Relaxed structures: P4/mbm Ta3B2(110) on P41212 SiO2(101)

3 cells of Ta3B2(110) on 2 of SiO2(101), with [1-10] along [10-1]; the film is strained by +0.7% and −3.1% in the plane and +0.7% along its normal. The learned potential PET-MAD placed the film on the substrate, for up to three pairs of terminations. DFT then relaxed up to 6 Å on each side of the interface, with the rest of the substrate held and the rest of the film rigid, and the same atoms of each slab alone.

The interface (36 B, 80 O, 40 Si and 54 Ta atoms), relaxed in r2SCAN+rVV10:
210
Lattice="0 8.4577 0 -9.9073 0 0 0 0 46.08" pbc="T T F"
O -6 5.023 6.652
O -1.046 5.023 6.652
O -5.987 7.579 7.805
O -1.033 7.579 7.805
Si -5.699 5.911 7.867
Si -0.746 5.911 7.867
O -9.085 5.942 8.407
O -4.131 5.942 8.407
O -7.79 0.856 8.617
O -2.837 0.856 8.617
O -5.351 1.629 8.617
O -0.398 1.629 8.617
Si -8.799 2.041 8.724
Si -3.845 2.041 8.724
Si -6.271 0.254 8.853
Si -1.317 0.254 8.853
O -8.336 3.469 9.07
O -3.382 3.469 9.07
O -6.581 5.465 9.229
O -1.627 5.465 9.229
Si -8.128 5.123 9.361
Si -3.174 5.123 9.361
O -6.119 8.297 10.395
O -1.165 8.297 10.395
O -8.586 5.317 10.887
O -3.632 5.317 10.887
Si -5.92 0.318 11.933
Si -0.966 0.318 11.933
O -6.254 1.9 11.935
O -1.3 1.9 11.935
O -9.338 0.077 12.365
O -4.385 0.077 12.365
Si -8.943 4.868 12.375
Si -3.989 4.868 12.375
O -5.523 4.381 12.469
O -0.569 4.381 12.469
O -7.999 3.646 12.841
O -3.046 3.646 12.841
Si -6.466 3.158 12.935
Si -1.513 3.158 12.935
O -6.862 7.95 12.945
O -1.908 7.95 12.945
O -8.733 6.131 13.354
O -3.779 6.131 13.354
Si -8.395 7.708 13.379
Si -3.441 7.708 13.379
O -6.128 2.687 14.44
O -1.174 2.687 14.44
O -8.605 8.242 14.885
O -3.651 8.242 14.885
Si -5.918 3.22 15.946
Si -0.964 3.22 15.946
O -6.256 4.797 15.97
O -1.303 4.797 15.97
O -9.338 2.978 16.38
O -4.385 2.978 16.38
Si -8.943 7.77 16.39
Si -3.989 7.77 16.39
O -5.523 7.282 16.483
O -0.569 7.282 16.483
Si -6.466 6.06 16.95
Si -1.513 6.06 16.95
O -7.999 6.547 16.857
O -3.046 6.547 16.857
O -6.862 2.393 16.96
O -1.908 2.393 16.96
O -8.733 0.575 17.369
O -3.779 0.575 17.369
Si -8.395 2.152 17.394
Si -3.441 2.152 17.394
O -6.128 5.588 18.455
O -1.174 5.588 18.455
O -8.605 2.685 18.9
O -3.651 2.685 18.9
Si -5.918 6.121 19.961
Si -0.964 6.121 19.961
O -6.256 7.698 19.986
O -1.303 7.698 19.986
Si -8.943 2.213 20.405
Si -3.989 2.213 20.405
O -9.338 5.88 20.395
O -4.385 5.88 20.395
O -5.523 1.726 20.499
O -0.569 1.726 20.499
O -7.999 0.991 20.872
O -3.046 0.991 20.872
Si -6.466 0.503 20.965
Si -1.513 0.503 20.965
O -6.862 5.295 20.975
O -1.908 5.295 20.975
O -8.734 3.469 21.385
O -3.777 3.487 21.386
Si -8.398 5.041 21.417
Si -3.433 5.064 21.402
O -6.038 8.435 22.417
O -1.264 0.031 22.489
O -3.512 5.712 22.882
O -8.673 5.461 22.976
Si -6.08 0.496 23.938
O -6.6 2.028 23.945
Si -1.346 0.487 24.038
O -5.283 4.212 23.967
O -1.747 2.071 24.092
Si -4.066 5.2 24.292
Si -8.826 5.013 24.515
O -9.715 0.364 24.565
O -4.673 0.378 24.656
O -7.175 8.028 24.668
O -0.274 4.2 24.906
O -2.283 7.965 24.916
Si -6.141 3.226 24.963
O -7.532 4.218 25.081
O -2.949 4.25 25.068
Si -1.614 3.202 25.276
O -4.423 6.415 25.308
Si -8.607 7.99 25.331
O -8.936 6.382 25.429
Si -3.731 8.034 25.778
O -3.487 1.126 26.659
O -8.533 8.423 26.925
Ta -6.908 4.156 27.313
Ta -3.484 4.169 27.265
Ta -0.232 4.125 27.379
Ta -5.23 2.065 27.629
Ta -5.147 6.293 27.636
Ta -1.859 2.041 27.717
Ta -8.535 6.273 27.737
Ta -8.498 2.039 27.791
Ta -1.869 6.288 27.79
Ta -6.836 8.361 28.546
Ta -3.539 8.392 28.481
Ta -0.243 8.379 28.59
B -1.884 4.146 29.049
B -5.189 4.16 28.987
B -8.498 4.178 29.066
B -5.188 0.856 29.939
B -5.184 7.442 29.95
B -8.482 0.849 29.991
B -1.894 0.859 29.98
Ta -0.234 2.65 30.016
Ta -6.833 2.653 29.979
Ta -3.549 2.655 29.98
Ta -6.823 5.649 29.984
Ta -3.541 5.661 29.973
Ta -0.247 5.653 30.016
B -8.483 7.432 29.991
B -1.899 7.453 29.995
B -5.187 4.153 30.926
B -1.896 4.149 30.95
B -8.484 4.152 30.955
Ta -6.831 8.381 31.554
Ta -3.542 8.38 31.554
Ta -0.238 8.379 31.568
Ta -8.485 2.033 32.19
Ta -5.189 2.035 32.182
Ta -1.892 2.033 32.193
Ta -8.484 6.27 32.191
Ta -5.188 6.268 32.183
Ta -1.895 6.27 32.195
Ta -6.84 4.151 32.835
Ta -3.538 4.151 32.835
Ta -0.235 4.151 32.835
B -8.491 8.38 33.44
B -5.189 8.38 33.44
B -1.886 8.38 33.44
Ta -6.84 1.424 34.392
Ta -3.537 1.424 34.392
Ta -0.235 1.424 34.392
B -8.491 3.228 34.392
B -5.189 3.228 34.392
B -1.886 3.228 34.392
B -8.491 5.074 34.393
B -5.189 5.074 34.393
B -1.886 5.074 34.393
Ta -6.84 6.879 34.393
Ta -3.537 6.879 34.393
Ta -0.235 6.879 34.393
B -8.491 8.38 35.334
B -5.189 8.38 35.334
B -1.887 8.38 35.334
Ta -6.84 4.151 35.949
Ta -3.537 4.151 35.949
Ta -0.235 4.151 35.949
Ta -8.49 2.048 36.592
Ta -5.188 2.048 36.592
Ta -1.885 2.048 36.592
Ta -8.491 6.254 36.592
Ta -5.188 6.254 36.592
Ta -1.886 6.254 36.592
Ta -6.839 8.38 37.264
Ta -3.537 8.38 37.264
Ta -0.234 8.38 37.264
B -8.492 4.149 37.742
B -5.19 4.149 37.742
B -1.888 4.149 37.742
B -8.491 0.816 38.63
B -5.189 0.816 38.63
B -1.886 0.816 38.63
B -8.491 7.488 38.631
B -5.188 7.488 38.631
B -1.886 7.488 38.631
Ta -6.839 2.657 38.836
Ta -3.536 2.657 38.836
Ta -0.234 2.657 38.836
Ta -6.841 5.643 38.837
Ta -3.539 5.643 38.837
Ta -0.237 5.643 38.837
B -8.489 4.15 39.466
B -5.186 4.15 39.466
B -1.884 4.15 39.466

The strained slab of P4/mbm Ta3B2(110) alone (36 B and 54 Ta atoms), relaxed in r2SCAN+rVV10:
90
Lattice="0 8.4577 0 -9.9073 0 0 0 0 25.6" pbc="T T F"
Ta -6.82 4.146 6.749
Ta -3.517 4.146 6.749
Ta -0.215 4.146 6.749
Ta -8.471 2.036 7.095
Ta -5.168 2.036 7.096
Ta -1.866 2.036 7.096
Ta -8.471 6.256 7.095
Ta -5.169 6.256 7.095
Ta -1.866 6.256 7.096
Ta -6.82 8.375 7.938
Ta -3.517 8.375 7.938
Ta -0.215 8.375 7.938
B -8.471 4.146 8.437
B -5.169 4.146 8.437
B -1.866 4.146 8.437
B -8.471 0.849 9.364
B -5.168 0.849 9.364
B -1.866 0.849 9.364
Ta -6.82 2.641 9.384
Ta -3.517 2.641 9.384
Ta -0.215 2.641 9.384
Ta -6.82 5.651 9.384
Ta -3.517 5.651 9.384
Ta -0.215 5.651 9.384
B -8.471 7.443 9.364
B -5.169 7.443 9.364
B -1.866 7.443 9.364
B -8.471 4.146 10.346
B -5.168 4.146 10.346
B -1.866 4.146 10.346
Ta -6.82 8.375 10.958
Ta -3.517 8.375 10.958
Ta -0.215 8.375 10.958
Ta -8.471 2.026 11.581
Ta -5.168 2.026 11.581
Ta -1.866 2.026 11.581
Ta -8.471 6.266 11.581
Ta -5.168 6.266 11.581
Ta -1.866 6.266 11.581
Ta -6.82 4.146 12.228
Ta -3.517 4.146 12.228
Ta -0.215 4.146 12.228
B -8.471 8.375 12.834
B -5.168 8.375 12.834
B -1.866 8.375 12.834
Ta -6.82 1.419 13.786
Ta -3.517 1.419 13.786
Ta -0.215 1.419 13.786
B -8.471 3.223 13.786
B -5.169 3.223 13.786
B -1.866 3.223 13.786
B -8.471 5.069 13.786
B -5.169 5.069 13.786
B -1.866 5.069 13.786
Ta -6.82 6.874 13.786
Ta -3.517 6.874 13.786
Ta -0.215 6.874 13.786
B -8.471 8.375 14.727
B -5.169 8.375 14.727
B -1.866 8.375 14.727
Ta -6.819 4.146 15.343
Ta -3.517 4.146 15.343
Ta -0.215 4.146 15.343
Ta -8.47 2.043 15.985
Ta -5.168 2.043 15.985
Ta -1.865 2.043 15.985
Ta -8.47 6.249 15.985
Ta -5.168 6.249 15.985
Ta -1.865 6.249 15.985
Ta -6.819 8.374 16.657
Ta -3.517 8.374 16.657
Ta -0.214 8.374 16.657
B -8.472 4.144 17.135
B -5.17 4.144 17.135
B -1.867 4.144 17.135
B -8.471 0.811 18.023
B -5.168 0.811 18.023
B -1.866 0.811 18.023
B -8.47 7.483 18.024
B -5.168 7.483 18.024
B -1.866 7.483 18.024
Ta -6.819 2.652 18.23
Ta -3.516 2.652 18.23
Ta -0.214 2.652 18.23
Ta -6.821 5.637 18.23
Ta -3.519 5.637 18.23
Ta -0.216 5.637 18.23
B -8.468 4.145 18.859
B -5.166 4.145 18.859
B -1.863 4.145 18.859

The interface (36 B, 80 O, 40 Si and 54 Ta atoms), relaxed in r2SCAN+rVV10:
210
Lattice="0 8.4577 0 -9.9073 0 0 0 0 48" pbc="T T F"
O -6 5.023 7.294
O -1.046 5.023 7.294
O -5.987 7.579 8.448
O -1.033 7.579 8.448
Si -5.699 5.911 8.51
Si -0.746 5.911 8.51
O -9.085 5.942 9.05
O -4.131 5.942 9.05
O -7.79 0.856 9.26
O -2.837 0.856 9.26
O -5.351 1.629 9.26
O -0.398 1.629 9.26
Si -8.799 2.041 9.367
Si -3.845 2.041 9.367
Si -6.271 0.254 9.496
Si -1.317 0.254 9.496
O -8.336 3.469 9.712
O -3.382 3.469 9.712
O -6.581 5.465 9.871
O -1.627 5.465 9.871
Si -8.128 5.123 10.004
Si -3.174 5.123 10.004
O -6.119 8.297 11.038
O -1.165 8.297 11.038
O -8.586 5.317 11.529
O -3.632 5.317 11.529
Si -5.92 0.318 12.576
Si -0.966 0.318 12.576
O -6.254 1.9 12.578
O -1.3 1.9 12.578
O -9.338 0.077 13.007
O -4.385 0.077 13.007
Si -8.943 4.868 13.018
Si -3.989 4.868 13.018
O -5.523 4.381 13.111
O -0.569 4.381 13.111
O -7.999 3.646 13.484
O -3.046 3.646 13.484
Si -6.466 3.158 13.577
Si -1.513 3.158 13.577
O -6.862 7.95 13.588
O -1.908 7.95 13.588
O -8.733 6.131 13.997
O -3.779 6.131 13.997
Si -8.395 7.708 14.022
Si -3.441 7.708 14.022
O -6.128 2.687 15.082
O -1.174 2.687 15.082
O -8.605 8.242 15.528
O -3.651 8.242 15.528
Si -5.918 3.22 16.589
Si -0.964 3.22 16.589
O -6.256 4.797 16.613
O -1.303 4.797 16.613
O -9.338 2.978 17.023
O -4.385 2.978 17.023
Si -8.943 7.77 17.033
Si -3.989 7.77 17.033
O -5.523 7.282 17.126
O -0.569 7.282 17.126
O -7.999 6.547 17.499
O -3.046 6.547 17.499
O -6.862 2.393 17.603
O -1.908 2.393 17.603
Si -6.466 6.06 17.593
Si -1.513 6.06 17.593
O -8.733 0.575 18.012
O -3.779 0.575 18.012
Si -8.395 2.152 18.037
Si -3.441 2.152 18.037
O -6.128 5.588 19.098
O -1.174 5.588 19.098
O -8.605 2.685 19.543
O -3.651 2.685 19.543
Si -5.918 6.121 20.604
Si -0.964 6.121 20.604
O -6.256 7.698 20.628
O -1.303 7.698 20.628
Si -8.943 2.213 21.048
Si -3.989 2.213 21.048
O -9.338 5.88 21.038
O -4.385 5.88 21.038
O -5.523 1.726 21.141
O -0.569 1.726 21.141
O -7.999 0.991 21.514
O -3.046 0.991 21.514
Si -6.466 0.503 21.608
Si -1.513 0.503 21.608
O -6.862 5.295 21.618
O -1.908 5.295 21.618
O -8.73 3.47 22.03
O -3.788 3.486 22.024
Si -8.396 5.044 22.046
Si -3.447 5.062 22.037
O -1.071 8.389 23.021
O -6.059 0.022 23.131
O -3.811 5.715 23.489
O -8.623 5.51 23.587
Si -0.678 0.313 24.521
Si -5.692 0.424 24.672
O -0.938 1.893 24.698
O -5.851 2.044 24.702
O -2.546 3.885 24.705
O -9.04 8.42 24.783
Si -3.63 5.042 24.926
Si -8.681 5.019 25.108
O -4.192 8.432 25.139
O -1.6 7.816 25.416
O -7.488 3.985 25.53
O -0.224 4.384 25.533
Si -1.448 3.104 25.65
O -4.96 4.37 25.589
O -6.685 8.196 25.772
Si -6.036 3.08 25.962
O -3.353 6.138 26.138
O -8.424 6.261 26.148
Si -3.048 7.803 26.132
Si -8.254 7.92 26.118
O -8.877 0.217 27.402
O -2.831 0.152 27.505
Ta -4.202 4.414 27.734
Ta -7.613 4.346 27.774
Ta -0.695 4.308 27.752
Ta -9.069 2.049 28.438
Ta -2.533 2.183 28.353
Ta -5.849 2.252 28.442
B -0.88 6.296 29.093
B -7.445 6.298 29.154
B -4.19 6.3 29.154
Ta -9.105 7.817 29.721
Ta -2.548 7.865 29.665
B -0.876 1.251 29.847
B -4.159 3.098 29.83
B -0.856 3.059 29.811
B -7.445 1.263 29.894
B -4.198 1.289 29.85
B -7.493 3.085 29.871
Ta -9.136 4.856 29.936
Ta -5.821 4.872 29.916
Ta -2.509 4.873 29.895
Ta -5.82 7.847 29.859
B -7.478 6.404 30.912
B -4.156 6.401 30.898
B -0.88 6.424 30.863
Ta -9.134 2.151 31.448
Ta -2.517 2.158 31.41
Ta -5.819 2.168 31.454
Ta -0.879 0.05 32.006
Ta -7.477 0.052 32.034
Ta -4.161 0.055 32.027
Ta -7.479 4.266 32.096
Ta -4.16 4.268 32.088
Ta -0.875 4.268 32.085
Ta -9.129 6.406 32.724
Ta -5.816 6.399 32.723
Ta -2.519 6.402 32.719
B -0.873 2.149 33.31
B -7.475 2.15 33.321
B -4.166 2.155 33.317
Ta -9.125 0.662 34.269
Ta -5.822 0.662 34.269
Ta -2.52 0.662 34.269
Ta -9.125 3.665 34.269
Ta -5.823 3.665 34.269
Ta -2.52 3.665 34.269
B -7.474 5.469 34.269
B -4.171 5.469 34.269
B -0.869 5.469 34.269
B -7.474 7.315 34.269
B -4.171 7.315 34.269
B -0.869 7.315 34.269
B -7.474 2.163 35.221
B -4.171 2.163 35.221
B -0.869 2.163 35.221
Ta -9.126 6.402 35.817
Ta -5.823 6.402 35.817
Ta -2.521 6.402 35.817
Ta -7.474 4.272 36.441
Ta -4.172 4.272 36.441
Ta -0.869 4.272 36.441
Ta -7.473 0.052 36.495
Ta -4.171 0.052 36.495
Ta -0.868 0.052 36.495
Ta -9.126 2.165 37.09
Ta -5.823 2.165 37.09
Ta -2.521 2.165 37.09
B -7.475 6.415 37.644
B -4.172 6.415 37.644
B -0.87 6.415 37.644
B -7.476 1.24 38.63
B -4.173 1.24 38.63
B -0.871 1.24 38.63
Ta -9.124 4.861 38.607
Ta -5.822 4.861 38.607
Ta -2.519 4.861 38.607
B -7.477 3.082 38.664
B -4.175 3.082 38.664
B -0.872 3.082 38.664
Ta -9.123 7.836 38.726
Ta -5.821 7.836 38.726
Ta -2.519 7.836 38.726
B -7.473 6.304 39.412
B -4.171 6.304 39.412
B -0.869 6.304 39.412
Ta -9.13 2.209 40.059
Ta -5.827 2.209 40.059
Ta -2.525 2.209 40.059
Ta -7.476 4.347 40.746
Ta -4.174 4.347 40.746
Ta -0.872 4.347 40.746

The strained slab of P4/mbm Ta3B2(110) alone (36 B and 54 Ta atoms), relaxed in r2SCAN+rVV10:
90
Lattice="0 8.4577 0 -9.9073 0 0 0 0 26.88" pbc="T T F"
Ta -7.467 4.291 6.887
Ta -4.165 4.291 6.887
Ta -0.861 4.291 6.887
Ta -9.118 2.241 7.603
Ta -5.816 2.241 7.603
Ta -2.514 2.241 7.603
B -7.467 6.284 8.287
B -4.165 6.284 8.287
B -0.863 6.284 8.287
B -7.467 1.261 9.011
B -4.165 1.261 9.011
B -0.862 1.261 9.011
B -7.467 3.081 9.024
B -4.165 3.081 9.024
B -0.862 3.081 9.024
Ta -9.119 7.819 8.977
Ta -5.816 7.819 8.977
Ta -2.514 7.819 8.977
Ta -9.118 4.853 9.076
Ta -5.816 4.853 9.076
Ta -2.514 4.853 9.076
B -7.467 6.384 10.06
B -4.165 6.384 10.06
B -0.862 6.384 10.06
Ta -9.118 2.151 10.614
Ta -5.816 2.151 10.614
Ta -2.514 2.151 10.614
Ta -7.467 0.046 11.192
Ta -4.165 0.046 11.192
Ta -0.862 0.046 11.192
Ta -7.467 4.265 11.254
Ta -4.165 4.265 11.254
Ta -0.862 4.265 11.254
Ta -9.118 6.398 11.888
Ta -5.816 6.398 11.888
Ta -2.514 6.398 11.888
B -7.467 2.145 12.488
B -4.165 2.145 12.488
B -0.862 2.145 12.488
Ta -9.118 0.656 13.439
Ta -5.816 0.656 13.439
Ta -2.514 0.656 13.439
Ta -9.118 3.659 13.439
Ta -5.816 3.659 13.439
Ta -2.514 3.659 13.439
B -7.467 5.464 13.439
B -4.165 5.464 13.439
B -0.863 5.464 13.439
B -7.467 7.31 13.439
B -4.165 7.31 13.439
B -0.863 7.31 13.439
B -7.467 2.158 14.391
B -4.165 2.158 14.391
B -0.862 2.158 14.391
Ta -9.119 6.396 14.987
Ta -5.817 6.396 14.987
Ta -2.514 6.396 14.987
Ta -7.468 4.266 15.611
Ta -4.165 4.266 15.611
Ta -0.863 4.266 15.611
Ta -7.467 0.046 15.665
Ta -4.164 0.046 15.665
Ta -0.862 0.046 15.665
Ta -9.119 2.159 16.26
Ta -5.817 2.159 16.26
Ta -2.514 2.159 16.26
B -7.468 6.41 16.813
B -4.166 6.41 16.813
B -0.863 6.41 16.813
B -7.469 1.235 17.799
B -4.167 1.235 17.799
B -0.864 1.235 17.799
B -7.471 3.077 17.833
B -4.168 3.077 17.833
B -0.866 3.077 17.833
Ta -9.118 4.856 17.777
Ta -5.815 4.856 17.777
Ta -2.513 4.856 17.777
Ta -9.117 7.83 17.895
Ta -5.815 7.83 17.895
Ta -2.512 7.83 17.895
B -7.467 6.299 18.581
B -4.164 6.299 18.581
B -0.862 6.299 18.581
Ta -9.123 2.203 19.229
Ta -5.821 2.203 19.229
Ta -2.518 2.203 19.229
Ta -7.47 4.341 19.915
Ta -4.168 4.341 19.915
Ta -0.865 4.341 19.915

The interface (36 B, 80 O, 40 Si and 54 Ta atoms), relaxed in r2SCAN+rVV10:
210
Lattice="0 8.4577 0 -9.9073 0 0 0 0 46.08" pbc="T T F"
O -6 5.023 6.678
O -1.046 5.023 6.678
O -5.987 7.579 7.832
O -1.033 7.579 7.832
Si -5.699 5.911 7.894
Si -0.746 5.911 7.894
O -9.085 5.942 8.434
O -4.131 5.942 8.434
O -7.79 0.856 8.644
O -2.837 0.856 8.644
O -5.351 1.629 8.644
O -0.398 1.629 8.644
Si -8.799 2.041 8.751
Si -3.845 2.041 8.751
Si -6.271 0.254 8.88
Si -1.317 0.254 8.88
O -8.336 3.469 9.096
O -3.382 3.469 9.096
O -6.581 5.465 9.255
O -1.627 5.465 9.255
Si -8.128 5.123 9.388
Si -3.174 5.123 9.388
O -6.119 8.297 10.422
O -1.165 8.297 10.422
O -8.586 5.317 10.913
O -3.632 5.317 10.913
Si -5.92 0.318 11.96
Si -0.966 0.318 11.96
O -6.254 1.9 11.962
O -1.3 1.9 11.962
O -9.338 0.077 12.391
O -4.385 0.077 12.391
Si -8.943 4.868 12.402
Si -3.989 4.868 12.402
O -5.523 4.381 12.495
O -0.569 4.381 12.495
O -7.999 3.646 12.868
O -3.046 3.646 12.868
Si -6.466 3.158 12.961
Si -1.513 3.158 12.961
O -6.862 7.95 12.972
O -1.908 7.95 12.972
O -8.733 6.131 13.381
O -3.779 6.131 13.381
Si -8.395 7.708 13.406
Si -3.441 7.708 13.406
O -6.128 2.687 14.466
O -1.174 2.687 14.466
O -8.605 8.242 14.912
O -3.651 8.242 14.912
Si -5.918 3.22 15.973
Si -0.964 3.22 15.973
O -6.256 4.797 15.997
O -1.303 4.797 15.997
O -9.338 2.978 16.406
O -4.385 2.978 16.406
Si -8.943 7.77 16.417
Si -3.989 7.77 16.417
O -5.523 7.282 16.51
O -0.569 7.282 16.51
O -7.999 6.547 16.883
O -3.046 6.547 16.883
O -6.862 2.393 16.987
O -1.908 2.393 16.987
Si -6.466 6.06 16.977
Si -1.513 6.06 16.977
O -8.733 0.575 17.396
O -3.779 0.575 17.396
Si -8.395 2.152 17.421
Si -3.441 2.152 17.421
O -6.128 5.588 18.482
O -1.174 5.588 18.482
O -8.605 2.685 18.927
O -3.651 2.685 18.927
Si -5.918 6.121 19.988
Si -0.964 6.121 19.988
O -6.256 7.698 20.012
O -1.303 7.698 20.012
Si -8.943 2.213 20.432
Si -3.989 2.213 20.432
O -9.338 5.88 20.422
O -4.385 5.88 20.422
O -5.523 1.726 20.525
O -0.569 1.726 20.525
O -7.999 0.991 20.898
O -3.046 0.991 20.898
Si -6.466 0.503 20.991
Si -1.513 0.503 20.991
O -6.862 5.295 21.002
O -1.908 5.295 21.002
O -8.74 3.481 21.405
O -3.768 3.463 21.4
Si -8.394 5.055 21.427
Si -3.449 5.038 21.456
O -1.093 0.01 22.468
O -6.098 0.135 22.498
O -8.604 5.617 22.924
O -3.757 5.402 23.006
Si -5.692 0.224 24.04
Si -0.702 0.283 24.007
O -4.13 8.284 24.162
O -0.92 1.831 24.335
Si -8.774 4.827 24.324
O -9.081 8.286 24.302
O -7.737 3.596 24.359
O -0.381 4.349 24.475
Si -3.851 4.762 24.508
O -5.963 1.666 24.716
O -2.781 3.58 24.733
O -6.56 7.521 24.77
O -5.331 4.247 24.925
O -1.651 7.817 24.932
Si -1.253 3.173 25.204
Si -6.49 3.114 25.318
Si -8.084 7.51 25.304
Si -3.196 7.606 25.291
O -8.515 5.944 25.516
O -3.466 6.025 25.475
O -8.018 8.409 26.67
O -3.551 8.438 26.669
B -0.76 2.949 27.12
B -7.276 2.987 27.141
B -4.016 2.971 27.33
Ta -9.011 1.496 27.894
Ta -2.384 1.481 27.924
Ta -8.976 4.489 27.92
Ta -5.653 1.537 27.984
Ta -5.618 4.471 27.997
Ta -2.424 4.471 27.954
B -7.413 7.965 27.966
B -3.966 7.95 28.003
B -0.729 6.345 28.136
B -0.733 8.053 28.153
B -7.349 6.245 28.255
B -4.016 6.217 28.26
B -7.324 2.982 28.891
B -0.736 2.999 28.881
B -4.025 2.968 29.071
Ta -5.683 7.199 29.439
Ta -9.005 7.161 29.577
Ta -2.358 7.155 29.562
Ta -7.335 0.843 30.097
Ta -4.019 0.82 30.142
Ta -0.725 0.872 30.155
Ta -7.327 5.024 30.201
Ta -4.029 5.04 30.241
Ta -0.725 5.037 30.166
Ta -8.977 2.935 30.77
Ta -5.683 2.927 30.81
Ta -2.376 2.932 30.806
B -7.328 7.179 31.435
B -4.035 7.174 31.448
B -0.723 7.176 31.449
Ta -8.977 0.214 32.368
Ta -5.684 0.213 32.365
Ta -2.375 0.214 32.372
B -7.337 2.013 32.367
B -4.027 2.015 32.376
B -0.716 2.022 32.376
B -7.332 3.849 32.381
B -4.031 3.844 32.395
B -0.717 3.857 32.372
Ta -8.982 5.669 32.38
Ta -5.684 5.675 32.382
Ta -2.369 5.668 32.386
B -7.33 7.171 33.335
B -4.027 7.171 33.335
B -0.725 7.171 33.335
Ta -8.981 2.941 33.941
Ta -5.678 2.941 33.941
Ta -2.376 2.941 33.941
Ta -7.329 0.826 34.58
Ta -4.027 0.826 34.58
Ta -0.724 0.826 34.58
Ta -7.33 5.057 34.578
Ta -4.027 5.057 34.578
Ta -0.725 5.057 34.578
Ta -8.982 7.17 35.182
Ta -5.679 7.17 35.182
Ta -2.377 7.17 35.182
B -7.331 2.941 35.819
B -4.028 2.941 35.819
B -0.726 2.941 35.819
Ta -8.981 1.436 36.767
Ta -5.679 1.436 36.767
Ta -2.376 1.436 36.767
Ta -8.982 4.447 36.764
Ta -5.679 4.447 36.764
Ta -2.377 4.447 36.764
B -7.331 6.24 36.781
B -4.029 6.24 36.781
B -0.727 6.24 36.781
B -7.331 8.099 36.78
B -4.028 8.099 36.78
B -0.726 8.099 36.78
B -7.332 2.941 37.725
B -4.029 2.941 37.725
B -0.727 2.941 37.725
Ta -8.982 7.171 38.209
Ta -5.679 7.171 38.209
Ta -2.377 7.171 38.209
Ta -7.331 0.809 39.06
Ta -4.029 0.809 39.06
Ta -0.726 0.809 39.06
Ta -7.332 5.081 39.058
Ta -4.029 5.081 39.058
Ta -0.727 5.081 39.058
Ta -8.983 2.946 39.428
Ta -5.68 2.946 39.428
Ta -2.378 2.946 39.428

The strained slab of P4/mbm Ta3B2(110) alone (36 B and 54 Ta atoms), relaxed in r2SCAN+rVV10:
90
Lattice="0 8.4577 0 -9.9073 0 0 0 0 25.6" pbc="T T F"
B -7.323 2.936 6.669
B -4.021 2.936 6.669
B -0.719 2.936 6.669
Ta -8.975 1.46 7.377
Ta -5.672 1.461 7.377
Ta -2.37 1.46 7.377
Ta -8.975 4.411 7.377
Ta -5.672 4.41 7.377
Ta -2.37 4.411 7.377
B -7.323 6.275 7.553
B -4.021 6.275 7.553
B -0.719 6.275 7.553
B -7.323 8.054 7.553
B -4.021 8.053 7.553
B -0.719 8.053 7.553
B -7.323 2.936 8.448
B -4.021 2.936 8.448
B -0.719 2.936 8.448
Ta -8.975 7.164 8.893
Ta -5.672 7.164 8.893
Ta -2.37 7.164 8.893
Ta -7.323 0.832 9.601
Ta -4.021 0.832 9.601
Ta -0.719 0.832 9.601
Ta -7.323 5.039 9.601
Ta -4.021 5.039 9.601
Ta -0.719 5.039 9.6
Ta -8.975 2.936 10.242
Ta -5.672 2.936 10.242
Ta -2.37 2.936 10.242
B -7.323 7.165 10.869
B -4.021 7.165 10.869
B -0.719 7.165 10.869
Ta -8.975 0.204 11.799
Ta -5.672 0.204 11.799
Ta -2.37 0.204 11.799
B -7.323 2.013 11.807
B -4.021 2.013 11.807
B -0.719 2.013 11.807
B -7.323 3.858 11.807
B -4.021 3.858 11.807
B -0.719 3.858 11.807
Ta -8.975 5.667 11.798
Ta -5.672 5.667 11.799
Ta -2.37 5.667 11.799
B -7.323 7.165 12.763
B -4.021 7.165 12.763
B -0.719 7.165 12.763
Ta -8.975 2.935 13.368
Ta -5.672 2.935 13.368
Ta -2.37 2.935 13.368
Ta -7.323 0.82 14.007
Ta -4.02 0.82 14.007
Ta -0.718 0.82 14.007
Ta -7.324 5.051 14.006
Ta -4.021 5.051 14.006
Ta -0.719 5.051 14.006
Ta -8.975 7.164 14.61
Ta -5.673 7.164 14.61
Ta -2.371 7.164 14.61
B -7.325 2.935 15.247
B -4.022 2.935 15.247
B -0.72 2.935 15.247
Ta -8.975 1.43 16.195
Ta -5.672 1.43 16.195
Ta -2.37 1.43 16.195
Ta -8.976 4.441 16.192
Ta -5.673 4.441 16.192
Ta -2.371 4.441 16.192
B -7.325 6.234 16.208
B -4.023 6.234 16.208
B -0.72 6.234 16.208
B -7.325 8.093 16.207
B -4.022 8.093 16.207
B -0.72 8.093 16.207
B -7.325 2.935 17.152
B -4.023 2.935 17.152
B -0.721 2.935 17.152
Ta -8.976 7.165 17.637
Ta -5.673 7.165 17.637
Ta -2.371 7.165 17.637
Ta -7.325 0.802 18.488
Ta -4.023 0.802 18.488
Ta -0.72 0.802 18.488
Ta -7.325 5.075 18.486
Ta -4.023 5.075 18.486
Ta -0.721 5.075 18.486
Ta -8.976 2.94 18.856
Ta -5.674 2.94 18.856
Ta -2.372 2.94 18.856
